Relaxed surfaces of AuPd2Nb3Pt6 (C2/m)

Miller indices refer to the conventional cell with roughly a = 4.8 Å, b = 8.5 Å, c = 18.4 Å, beta = 95.0°. A slab's termination, or an adsorbate's site, needn't be the most stable one. Unless it was free, the lattice is the bulk crystal's, which may come from another functional.

A (001) slab (2 Au, 6 Nb, 4 Pd and 12 Pt atoms), relaxed in r2SCAN:
24
Lattice="4.8591 0 0 2.4296 4.2507 0 0 0 30.8646" pbc="T T F"
Au 0.866 0 7.325
Pd 3.281 1.393 7.449
Pd 5.71 2.858 7.449
Nb 2.466 0 9.602
Pt 4.954 1.409 9.761
Pt 2.525 2.842 9.761
Nb 4.224 0 12.002
Pt 1.804 1.386 11.989
Pt 4.233 2.865 11.989
Nb 0.984 0 14.284
Pt 3.405 1.4 14.285
Pt 5.834 2.85 14.285
Nb 2.566 0 16.58
Pt 5.005 1.4 16.58
Pt 2.575 2.85 16.58
Nb 4.185 0 18.863
Pt 1.746 1.386 18.876
Pt 4.176 2.865 18.876
Pt 3.455 1.409 21.103
Pt 5.885 2.842 21.103
Nb 1.084 0 21.262
Pd 5.129 1.393 23.416
Pd 2.699 2.858 23.416
Au 2.684 0 23.54
